Relaxed structures from a DFT study of these cases:
- an O vacancy with added N near the interface of amorphous Al2O3 on amorphous InGaZnO4
- an O vacancy near the interface of amorphous Al2O3 on amorphous InGaZnO4

They can include metastable forms and reference structures, such as a clean host or a free molecule. Learned potentials proposed many of the starting structures, and made any amorphous part.

A periodic cell (Al52Ga20In20NO157Zn20, charge +1), relaxed in r2SCAN:
270
Lattice="11 0 0 0 11 0 0 0 25.6374" pbc="T T T"
O 7.468 9.355 0.261
O 0.216 9.864 0.261
Ga 8.2 3.708 0.396
O 5.476 7.009 0.394
In 2.46 3.857 0.609
Zn 6.876 0.167 0.681
Zn 3.51 0.471 0.681
Ga 5.594 5.212 1.07
O 8.846 5.319 1.105
In 10.852 6.078 1.143
In 3.439 7.41 1.115
O 1.282 7.665 1.12
In 9.347 9.033 1.084
O 5.924 3.2 1.204
O 3.748 5.291 1.403
O 3.283 9.72 1.562
O 3.082 2.111 1.683
O 9.031 2.627 1.657
Zn 10.925 2.808 1.739
O 0.37 0.893 1.783
Zn 1.409 9.592 1.858
O 0.853 4.432 2.187
O 5.738 0.241 2.314
O 9.62 7.481 2.541
O 8.745 10.544 2.467
Ga 5.754 2.059 2.59
O 6.335 5.559 2.826
Zn 8.39 5.779 2.991
Ga 10.322 0.225 3.131
O 4.286 7.649 3.06
Ga 2.821 1.965 3.482
O 0.369 9.666 3.515
In 4.24 9.825 3.46
Zn 8.809 2.826 3.57
O 1.073 6.681 3.7
O 7.124 2.009 3.822
O 4.57 2.647 3.905
Zn 4.976 4.658 3.98
Ga 1.314 4.84 3.982
Ga 10.727 7.908 3.974
O 2.881 0.293 4.164
In 7.357 10.873 4.171
O 1.57 2.963 4.329
O 9.328 4.518 4.259
Zn 2.893 7.063 4.313
In 6.011 7.288 4.311
O 6 9.349 4.433
O 10.064 1.418 4.501
O 3.188 5.131 4.572
O 7.911 6.858 5
O 2.966 8.789 5.126
Zn 1.583 10.118 5.056
Ga 5.702 2.393 5.521
O 6.183 4.196 5.511
O 8.766 10.033 5.496
Zn 0.116 2.916 5.677
O 10.643 8.075 5.767
O 0.836 4.884 5.905
O 6.566 0.858 5.959
In 8.284 4.96 5.984
O 5.019 6.79 6.121
In 2.78 4.045 6.414
In 9.76 0.518 6.522
O 4.127 2.321 6.592
In 8.667 8.212 6.611
O 0.818 10.724 6.731
Zn 0.288 6.514 6.763
O 9.7 2.618 7.02
In 3.879 8.286 6.954
Zn 2.735 0.911 7.109
O 1.485 2.506 7.175
O 4.129 10.383 7.325
Zn 5.647 5.381 7.379
O 9.396 6.278 7.397
O 1.743 7.675 7.612
In 6.342 10.81 7.698
O 7.411 4.421 7.803
O 7.013 8.79 7.782
Ga 0.808 9.284 7.916
O 3.998 4.505 8.039
O 8.422 0.399 8.171
In 8.083 2.549 8.522
O 6.07 1.876 8.64
Ga 4.404 2.708 8.561
O 10.101 9.03 8.604
In 0.25 3.052 8.804
Zn 8.517 5.513 9.04
O 3.325 1.164 9.117
O 4.197 8.318 9.061
Ga 3.867 10.211 9.244
O 5.937 6.108 9.261
O 1.944 9.758 9.359
O 10.938 1.11 9.51
O 9.445 3.816 9.636
Zn 2.259 7.598 9.581
In 6.314 8.141 9.657
O 5.695 10.393 9.825
O 1.724 3.899 9.981
In 9.347 10.946 10.029
Zn 1.637 0.528 10.1
Ga 9.988 7.905 10.13
O 8.318 7.077 10.225
Ga 4.706 5.282 10.335
O 0.49 6.924 10.35
O 4.557 3.417 10.382
Zn 6.107 1.294 10.552
O 8.062 1.537 10.592
O 3.214 6.408 10.762
Ga 2.897 3.01 11.188
O 9.766 9.372 11.299
In 1.238 5.342 11.564
O 2.201 1.399 11.676
In 9.223 2.873 11.712
O 3.436 9.373 11.79
O 5.942 8.483 11.945
O 5.456 5.936 12.006
Zn 7.547 6.299 11.964
Ga 4.255 7.517 11.956
O 5.223 1.244 12.231
O 0.012 3.681 12.217
O 8.158 4.561 12.375
Zn 5.052 10.342 12.351
O 2.861 4.243 12.527
O 10.152 1.08 12.732
Ga 0.974 1.275 13.022
Ga 9.847 8.966 13.105
O 8.359 7.757 13.233
Ga 2.348 9.155 13.297
Zn 4.368 4.912 13.428
O 0.607 8.318 13.376
O 3.3 7.383 13.496
O 0.614 5.653 13.596
Ga 5.953 2.076 13.657
O 7.811 2.205 13.728
Ga 6.743 8.466 13.736
O 1.604 10.782 13.895
O 5.91 3.879 14.005
Al 0.138 4.017 13.997
Al 7.8 4.072 14.029
O 6.301 10.218 14.025
O 1.054 2.533 14.311
Al 0.719 7.024 14.603
O 9.555 9.981 14.59
In 9.35 1.113 14.754
O 9.514 3.799 14.774
O 7.532 5.582 15.035
O 3.196 9.27 15.089
O 5.8 7.63 15.205
Al 3.687 7.542 15.313
O 5.362 1.491 15.353
O 4.176 5.742 15.35
O 10.29 7.308 15.581
Al 2.036 10.486 15.631
Al 6.229 10.97 15.621
O 2.024 6.817 15.729
O 3.139 3.466 15.827
Al 5.88 5.721 15.799
Al 1.498 2.568 16.048
O 0.732 4.309 16.033
Al 8.732 6.551 15.966
Al 2.497 5.104 16.105
Al 9.902 9.037 16.069
O 7.87 0.34 16.184
O 2.34 1.052 16.286
O 8.244 8.281 16.321
O 0.559 9.704 16.345
Al 4.661 2.808 16.392
O 10.636 1.905 16.477
Al 9.948 3.635 16.585
O 5.826 4.135 16.752
O 5.576 9.8 16.751
Al 6.557 8.268 16.859
O 8.196 2.853 17.083
O 9.07 5.215 17.11
O 4.027 7.695 17.326
O 6.732 6.413 17.356
Al 7.42 4.373 17.475
Al 7.947 1.23 17.705
O 2.787 10.218 17.673
Al 4.249 9.364 17.831
O 4.349 2.009 17.92
O 2.558 5.262 17.892
O 1.621 2.633 18.049
Al 2.699 1.117 18.127
Al 1.07 9.636 18.052
O 10.425 3.588 18.438
Al 2.849 6.908 18.417
Al 10.923 1.823 18.53
O 10.214 9.156 18.464
O 6.535 0.67 18.621
O 1.463 7.999 18.59
O 6.775 8.591 18.644
O 9.34 0.855 18.716
Al 1.243 4.312 18.712
O 0.899 0.252 18.788
O 0.239 5.808 19.04
Al 9.553 5.07 19.126
Al 7.261 6.941 19.058
O 7.734 4.557 19.203
O 8.993 6.857 19.235
Al 10.735 7.528 19.176
Al 5.138 1.612 19.475
O 4.604 9.528 19.573
Al 9.457 10.332 19.612
Al 6.365 10.084 19.675
O 3.363 0.993 19.89
O 3.577 6.641 20.052
O 6.141 6.253 20.267
O 0.422 1.979 20.364
O 5.932 2.935 20.527
O 1.94 4.2 20.468
O 7.957 10.119 20.465
Al 6.67 4.565 20.603
Al 0.929 0.278 20.666
O 2.039 9.859 20.809
O 5.623 0.447 20.864
O 9.818 4.793 20.889
O 10.975 7.775 20.919
Al 3.753 10.518 20.871
Al 4.973 7.43 21.094
O 10.392 10.466 21.064
Al 2.76 5.574 21.175
Al 1.185 2.966 21.542
Al 10.818 6.126 21.616
O 6.186 8.651 21.553
Al 1.582 8.336 21.746
Al 6.561 1.691 21.895
O 3.483 8.261 22.003
O 1.546 6.397 22.09
Al 7.538 9.611 22.105
O 7.402 4.752 22.235
O 8.282 2.266 22.301
Al 9.144 4.09 22.406
O 4.069 5.061 22.376
O 0.963 0.581 22.483
O 2.628 2.554 22.602
O 0.043 3.618 22.699
O 3.838 10.962 22.705
N 4.956 6.246 22.882
Al 10.556 10.316 22.854
O 6.882 0.05 23.019
O 9.754 6.021 23.029
O 9.002 9.102 22.99
Al 4.05 3.41 23.142
O 5.566 2.508 23.162
Al 2.436 0.861 23.3
O 0.727 8.957 23.281
Al 6.627 5.6 23.574
Al 3.984 7.813 23.606
Al 5.268 10.719 23.732
Al 9.165 7.483 23.755
Al 8.697 1.724 23.948
O 7.439 7.106 24.101
O 9.992 0.529 24.22
O 5.228 8.988 24.215
O 9.238 3.522 24.36
Al 0.038 3.811 24.422
O 2.702 7.846 24.747
O 2.109 0.461 24.947
O 4.013 3.395 24.873
O 6.584 4.537 25.021
Al 0.945 8.359 25.002
Al 5.701 2.586 25.059
O 5.139 0.736 25.196
O 7.45 1.856 25.216
O 0.934 5.081 25.2
O 10.163 7.643 25.213
Al 6.461 8.142 25.178
O 0.595 2.511 25.448
Al 0.422 0.682 25.551

A periodic cell (Al52Ga20In20NO157Zn20, charge -1), relaxed in r2SCAN:
270
Lattice="11 0 0 0 11 0 0 0 25.6374" pbc="T T T"
O 7.535 9.452 0.239
O 0.246 9.909 0.246
Ga 8.28 3.732 0.25
In 2.557 3.93 0.441
O 5.608 7.168 0.492
Zn 6.857 0.214 0.641
Zn 3.527 0.529 0.64
Ga 5.668 5.306 1.007
O 8.918 5.324 1.041
In 9.379 9.072 1.046
In 10.911 6.129 1.135
In 3.537 7.503 1.057
O 1.359 7.704 1.121
O 5.859 3.251 1.164
O 3.811 5.369 1.288
O 3.071 2.202 1.613
O 9.065 2.674 1.592
Zn 10.968 2.888 1.625
O 3.319 9.816 1.585
O 0.388 0.965 1.735
Zn 1.446 9.633 1.828
O 0.886 4.477 2.178
O 5.803 0.285 2.345
Ga 5.801 2.119 2.549
O 9.623 7.517 2.529
O 8.789 10.57 2.482
O 6.368 5.597 2.81
Zn 8.414 5.784 2.902
Ga 10.359 0.293 3.085
O 4.298 7.701 3.057
Ga 2.834 2.025 3.409
Zn 8.846 2.875 3.49
O 0.39 9.717 3.493
In 4.264 9.886 3.465
O 1.058 6.727 3.711
O 7.152 2.083 3.811
O 4.589 2.685 3.862
Zn 4.984 4.697 3.924
Ga 1.329 4.88 3.952
Ga 10.718 7.968 3.96
O 2.894 0.364 4.14
In 7.371 10.917 4.129
O 9.311 4.563 4.234
Zn 2.881 7.123 4.259
In 6.019 7.326 4.289
O 1.635 3.009 4.351
O 10.098 1.467 4.481
O 3.203 5.189 4.535
O 6.011 9.392 4.453
O 7.9 6.911 5.027
Zn 1.596 10.185 5.023
O 2.961 8.838 5.115
Ga 5.707 2.426 5.481
O 6.159 4.238 5.497
O 8.75 10.067 5.496
Zn 0.115 2.952 5.649
O 10.634 8.117 5.761
O 6.579 0.899 5.938
O 0.838 4.907 5.877
In 8.255 4.999 5.953
O 5.034 6.827 6.117
In 2.787 4.037 6.346
In 9.76 0.551 6.491
O 4.135 2.323 6.568
In 8.657 8.241 6.608
Zn 0.278 6.533 6.724
O 0.817 10.745 6.716
In 3.863 8.3 6.933
O 9.707 2.635 7.016
Zn 2.725 0.934 7.088
O 1.481 2.525 7.16
O 4.126 10.403 7.301
Zn 5.625 5.399 7.37
O 9.398 6.292 7.385
O 1.731 7.686 7.601
In 6.339 10.83 7.668
O 7.406 4.437 7.785
O 7.02 8.815 7.807
Ga 0.799 9.296 7.891
O 3.974 4.506 7.999
O 8.419 0.419 8.148
In 8.071 2.561 8.512
Ga 4.39 2.723 8.543
O 6.059 1.889 8.643
O 10.098 9.038 8.603
In 0.24 3.046 8.793
Zn 8.528 5.512 9.022
O 4.176 8.334 9.042
O 3.304 1.177 9.105
Ga 3.856 10.23 9.211
O 5.902 6.113 9.26
O 1.935 9.768 9.342
O 10.937 1.102 9.505
O 9.433 3.807 9.635
Zn 2.245 7.6 9.574
In 6.286 8.147 9.665
O 5.674 10.405 9.801
O 1.691 3.888 10
In 9.341 10.932 9.998
Zn 1.628 0.519 10.123
Ga 9.977 7.896 10.122
O 8.309 7.064 10.216
O 4.525 3.423 10.367
Ga 4.691 5.286 10.359
O 0.478 6.913 10.353
Zn 6.095 1.277 10.557
O 8.053 1.514 10.584
O 3.198 6.415 10.76
Ga 2.875 2.998 11.195
O 9.768 9.367 11.287
In 1.202 5.323 11.59
O 2.177 1.387 11.704
In 9.2 2.835 11.735
O 3.379 9.365 11.833
O 5.896 8.491 11.932
O 5.441 5.932 12.015
Zn 7.534 6.278 11.975
Ga 4.222 7.517 11.973
O 5.203 1.236 12.235
O 10.976 3.66 12.244
O 8.132 4.531 12.375
Zn 4.991 10.337 12.392
O 2.852 4.245 12.518
O 10.135 1.059 12.763
Ga 0.958 1.245 13.072
Ga 9.811 8.941 13.095
O 8.305 7.764 13.184
Ga 2.299 9.119 13.348
O 0.558 8.272 13.405
Zn 4.341 4.917 13.455
O 3.281 7.343 13.511
O 0.572 5.615 13.615
Ga 5.918 2.05 13.688
O 7.779 2.176 13.735
Ga 6.695 8.441 13.757
O 5.881 3.856 13.997
Al 0.089 3.986 14.04
Al 7.766 4.056 14.037
O 6.252 10.199 14.034
O 1.549 10.745 13.953
O 1.051 2.53 14.331
Al 0.654 6.973 14.641
O 9.511 9.939 14.583
In 9.308 1.077 14.789
O 9.462 3.765 14.808
O 7.489 5.58 15.004
O 3.141 9.226 15.105
O 5.755 7.603 15.199
Al 3.663 7.505 15.345
O 5.319 1.456 15.376
O 4.15 5.7 15.365
O 10.206 7.228 15.593
Al 6.187 10.929 15.649
O 1.99 6.773 15.72
Al 1.986 10.425 15.717
Al 5.858 5.671 15.818
O 3.097 3.425 15.876
Al 9.851 8.97 16.045
Al 1.442 2.533 16.092
O 0.687 4.277 16.088
Al 2.472 5.075 16.139
Al 8.636 6.493 16.058
O 7.831 0.293 16.196
O 2.279 1.013 16.326
O 8.199 8.26 16.339
O 0.482 9.639 16.397
O 10.574 1.87 16.456
Al 4.6 2.74 16.459
Al 9.854 3.571 16.647
O 5.531 9.744 16.747
O 5.772 4.081 16.772
Al 6.519 8.227 16.916
O 8.94 5.117 17.149
O 8.102 2.761 17.177
O 6.694 6.388 17.33
O 3.998 7.658 17.324
Al 7.322 4.265 17.6
O 2.721 10.138 17.648
Al 7.885 1.121 17.766
O 2.558 5.247 17.912
Al 4.216 9.33 17.852
O 4.293 1.906 17.97
O 1.556 2.6 18.078
Al 1.015 9.548 18.124
Al 2.632 1.043 18.186
O 10.309 3.497 18.484
Al 2.857 6.884 18.483
O 6.482 0.51 18.635
Al 10.882 1.786 18.61
O 1.43 7.906 18.604
O 10.228 9.069 18.59
O 9.328 0.784 18.721
Al 1.175 4.319 18.664
O 6.758 8.499 18.682
O 0.88 0.221 18.799
O 0.104 5.727 18.864
Al 7.21 6.808 19.116
Al 9.452 5.02 19.215
O 7.531 4.654 19.297
O 8.945 6.814 19.3
Al 10.711 7.407 19.271
Al 5.11 1.424 19.512
O 4.562 9.502 19.56
Al 9.462 10.28 19.638
Al 6.337 9.905 19.814
O 3.323 0.834 19.949
O 3.542 6.727 20.113
O 6.039 6.301 20.324
O 0.424 1.928 20.433
O 6.038 2.759 20.401
O 1.843 4.282 20.39
O 7.984 10.133 20.483
Al 0.941 0.217 20.695
Al 6.213 4.55 20.733
O 1.921 9.716 20.739
O 5.667 0.347 20.941
O 9.781 4.701 20.947
O 0.085 7.443 21.006
Al 3.661 10.265 20.965
O 10.392 10.418 21.084
Al 2.981 5.444 21.16
Al 5.014 7.417 21.306
Al 1.27 3.001 21.475
O 4.386 4.407 21.543
O 6.237 8.762 21.466
Al 6.647 1.666 21.748
Al 1.631 8.174 21.745
Al 0.064 5.767 21.825
O 3.563 8.539 21.979
Al 7.619 9.623 22.126
O 8.293 2.32 22.215
O 1.828 6.307 22.201
O 7.202 4.785 22.275
Al 8.883 4.163 22.393
O 0.989 0.448 22.515
O 2.64 2.459 22.518
O 0.418 3.969 22.648
O 3.854 10.991 22.742
Al 4.151 3.284 22.866
Al 10.597 10.233 22.854
N 4.999 6.628 23.036
O 9.065 9.056 22.989
O 7.124 0.133 23.073
O 5.608 2.286 23.106
O 9.793 5.922 23.105
Al 2.444 0.851 23.294
O 0.746 8.858 23.265
Al 6.482 5.795 23.574
Al 4.094 8.067 23.61
Al 5.369 10.967 23.67
Al 8.594 1.58 23.816
Al 9.253 7.437 23.757
O 9.979 0.505 24.183
O 9.286 3.522 24.198
O 7.554 7.147 24.173
O 5.348 9.255 24.242
Al 0.056 3.922 24.33
O 4.059 3.466 24.636
O 2.803 8.112 24.777
O 2.11 0.522 24.956
Al 5.713 2.684 25.005
O 6.6 4.615 25.007
Al 1.013 8.404 25
Al 6.519 8.245 25.112
O 5.182 0.852 25.235
O 7.48 1.961 25.174
O 0.971 5.136 25.207
O 10.241 7.66 25.227
O 0.573 2.572 25.344
Al 0.408 0.739 25.491

A periodic cell (Al52Ga20In20NO157Zn20, net moment 1 μB), relaxed in r2SCAN:
270
Lattice="11 0 0 0 11 0 0 0 25.6374" pbc="T T T"
O 7.556 9.433 0.246
O 0.275 9.913 0.247
Ga 8.321 3.737 0.329
In 2.564 3.916 0.523
O 5.646 7.107 0.547
Zn 6.949 0.223 0.685
Zn 3.553 0.521 0.68
Ga 5.672 5.242 1.074
O 8.993 5.314 1.11
In 3.549 7.476 1.083
O 1.373 7.71 1.14
In 9.411 9.068 1.063
O 5.837 3.188 1.186
In 10.956 6.127 1.171
O 3.824 5.35 1.365
O 9.085 2.645 1.625
O 3.342 9.792 1.598
O 3.076 2.165 1.664
Zn 10.987 2.874 1.66
O 0.406 0.953 1.75
Zn 1.467 9.638 1.848
O 0.933 4.452 2.189
O 5.823 0.255 2.352
O 9.642 7.528 2.546
O 8.794 10.58 2.467
Ga 5.796 2.083 2.587
O 6.395 5.547 2.849
Zn 8.45 5.796 2.962
Ga 10.367 0.284 3.099
O 4.316 7.68 3.075
Ga 2.843 1.999 3.458
Zn 8.852 2.859 3.528
O 0.402 9.712 3.503
In 4.279 9.86 3.487
O 1.064 6.702 3.707
O 7.164 2.059 3.827
O 4.597 2.662 3.901
Zn 4.993 4.674 3.967
Ga 1.343 4.858 3.979
Ga 10.742 7.961 3.977
In 7.382 10.898 4.146
O 2.913 0.336 4.175
O 9.352 4.537 4.267
Zn 2.892 7.098 4.271
In 6.035 7.302 4.306
O 1.631 2.99 4.375
O 10.104 1.45 4.497
O 6.029 9.367 4.47
O 3.211 5.169 4.568
O 7.929 6.88 5.014
Zn 1.606 10.163 5.045
O 2.966 8.81 5.126
Ga 5.71 2.408 5.515
O 6.176 4.215 5.527
O 8.771 10.052 5.497
Zn 0.118 2.943 5.669
O 10.655 8.107 5.776
O 6.58 0.876 5.949
O 0.848 4.898 5.901
In 8.278 4.974 5.975
O 5.049 6.809 6.129
In 2.788 4.036 6.388
In 9.768 0.537 6.509
O 4.134 2.319 6.594
In 8.67 8.227 6.61
Zn 0.286 6.521 6.747
O 0.826 10.736 6.73
In 3.874 8.282 6.945
O 9.707 2.627 7.028
Zn 2.729 0.918 7.103
O 1.485 2.515 7.183
O 4.131 10.384 7.316
Zn 5.642 5.381 7.377
O 9.402 6.285 7.398
O 1.74 7.671 7.613
In 6.343 10.811 7.679
O 7.416 4.426 7.803
O 7.025 8.798 7.799
Ga 0.804 9.282 7.898
O 3.989 4.503 8.036
O 8.424 0.406 8.161
In 8.073 2.549 8.521
O 6.061 1.874 8.646
Ga 4.396 2.706 8.559
O 10.102 9.029 8.606
In 0.236 3.045 8.803
Zn 8.525 5.509 9.037
O 3.316 1.16 9.118
O 4.185 8.315 9.056
Ga 3.86 10.209 9.228
O 5.92 6.104 9.267
O 1.938 9.754 9.349
O 10.935 1.102 9.515
O 9.432 3.805 9.649
Zn 2.241 7.59 9.581
In 6.298 8.138 9.66
O 5.685 10.384 9.814
O 1.686 3.893 10.007
In 9.341 10.939 10.021
Zn 1.632 0.514 10.107
Ga 9.977 7.896 10.126
O 8.307 7.066 10.226
Ga 4.684 5.279 10.333
O 4.531 3.413 10.383
O 0.475 6.914 10.371
Zn 6.092 1.267 10.554
O 8.045 1.52 10.59
O 3.193 6.4 10.763
Ga 2.874 3.002 11.193
O 9.752 9.362 11.294
In 1.198 5.321 11.597
O 2.172 1.393 11.69
In 9.184 2.855 11.727
O 3.391 9.364 11.805
O 5.431 5.925 12.009
Zn 7.522 6.284 11.97
Ga 4.223 7.507 11.963
O 5.9 8.48 11.956
O 5.208 1.221 12.235
O 10.956 3.672 12.26
O 8.117 4.542 12.39
Zn 5.009 10.324 12.378
O 2.834 4.23 12.535
O 10.109 1.054 12.732
Ga 0.928 1.267 13.024
Ga 9.8 8.944 13.098
O 8.308 7.752 13.213
Ga 2.294 9.128 13.304
Zn 4.352 4.893 13.424
O 0.551 8.285 13.402
O 3.261 7.367 13.497
O 0.59 5.619 13.634
Ga 5.929 2.037 13.677
O 7.785 2.185 13.748
Ga 6.697 8.443 13.762
O 1.532 10.756 13.894
O 5.873 3.841 14.012
Al 7.75 4.065 14.049
Al 0.067 3.999 14.053
O 6.26 10.198 14.055
O 0.985 2.507 14.331
Al 0.658 6.995 14.636
O 9.493 9.943 14.589
In 9.315 1.076 14.77
O 9.438 3.807 14.832
O 7.472 5.589 15.028
O 3.128 9.251 15.091
O 5.744 7.619 15.215
O 4.133 5.71 15.332
Al 3.655 7.525 15.313
O 5.325 1.457 15.37
O 10.218 7.252 15.603
Al 1.956 10.454 15.632
O 1.984 6.793 15.736
Al 6.195 10.939 15.66
O 3.08 3.413 15.822
Al 5.833 5.704 15.818
Al 8.655 6.502 16.034
Al 1.415 2.53 16.074
O 0.673 4.277 16.067
Al 2.459 5.062 16.072
Al 9.839 8.99 16.06
O 7.836 0.32 16.215
O 2.258 1.009 16.304
Al 4.605 2.771 16.403
O 8.195 8.255 16.353
O 0.479 9.683 16.364
O 10.538 1.881 16.464
Al 9.826 3.583 16.655
O 5.752 4.114 16.767
O 5.54 9.764 16.789
Al 6.52 8.231 16.926
O 8.08 2.819 17.232
O 8.936 5.157 17.183
O 3.968 7.681 17.282
O 6.652 6.403 17.361
Al 7.287 4.335 17.613
O 2.741 10.181 17.703
Al 7.908 1.163 17.769
O 2.527 5.224 17.845
Al 4.2 9.326 17.844
O 4.306 1.95 17.925
Al 2.643 1.071 18.14
O 1.547 2.596 18.053
Al 0.995 9.604 18.076
Al 2.736 6.892 18.316
O 10.327 3.529 18.488
O 6.493 0.551 18.644
Al 10.894 1.806 18.642
Al 1.163 4.32 18.636
O 1.379 7.966 18.555
O 10.192 9.116 18.553
O 6.746 8.516 18.709
O 0.877 0.222 18.832
O 9.33 0.832 18.759
O 0.129 5.766 18.885
Al 7.21 6.803 19.14
Al 9.466 5.064 19.198
O 7.474 4.757 19.322
O 8.949 6.851 19.317
Al 10.701 7.458 19.266
Al 5.129 1.54 19.469
O 4.556 9.369 19.632
Al 9.491 10.322 19.659
Al 6.389 9.989 19.787
O 3.334 0.921 19.89
O 3.467 6.758 19.926
O 1.888 4.257 20.34
O 0.462 1.939 20.444
O 5.965 6.41 20.355
O 5.997 2.823 20.457
O 8.001 10.188 20.51
Al 0.994 0.222 20.719
Al 4.847 7.785 20.727
Al 6.176 4.641 20.782
O 5.568 0.378 20.875
O 9.78 4.722 20.927
O 2.087 9.772 20.861
Al 3.769 10.513 20.942
Al 2.954 5.498 21.043
O 0.105 7.501 20.997
O 10.46 10.394 21.089
Al 1.318 3.014 21.483
O 6.198 8.801 21.453
O 4.396 4.621 21.628
Al 6.585 1.684 21.839
Al 0.053 5.8 21.798
Al 1.664 8.185 21.772
O 3.62 8.199 22.019
O 1.815 6.283 22.143
Al 7.592 9.628 22.134
O 8.277 2.329 22.258
O 7.226 4.844 22.289
Al 8.908 4.177 22.38
O 1.028 0.506 22.532
O 2.721 2.52 22.525
O 0.409 3.965 22.636
O 3.873 10.948 22.758
Al 10.624 10.263 22.873
O 6.966 0.101 23.012
Al 4.16 3.475 22.984
O 9.056 9.085 22.993
O 5.627 2.468 23.145
O 9.797 5.945 23.086
Al 2.495 0.904 23.317
O 0.766 8.872 23.275
Al 6.616 5.688 23.728
N 4.876 6.188 23.706
Al 4.106 7.846 23.656
Al 5.341 10.777 23.745
Al 9.278 7.465 23.756
Al 8.714 1.72 23.883
O 10.014 0.531 24.187
O 9.321 3.533 24.219
O 7.579 7.136 24.182
O 5.352 9.068 24.23
Al 0.108 3.93 24.339
O 4.044 3.39 24.754
O 2.807 8.08 24.788
O 2.153 0.537 24.968
Al 5.719 2.598 25.037
Al 1.029 8.404 25.017
O 6.744 4.563 25.134
O 5.205 0.766 25.227
O 7.513 1.911 25.196
O 1.006 5.143 25.221
O 10.26 7.665 25.228
Al 6.558 8.191 25.186
O 0.588 2.574 25.361
Al 0.451 0.741 25.512
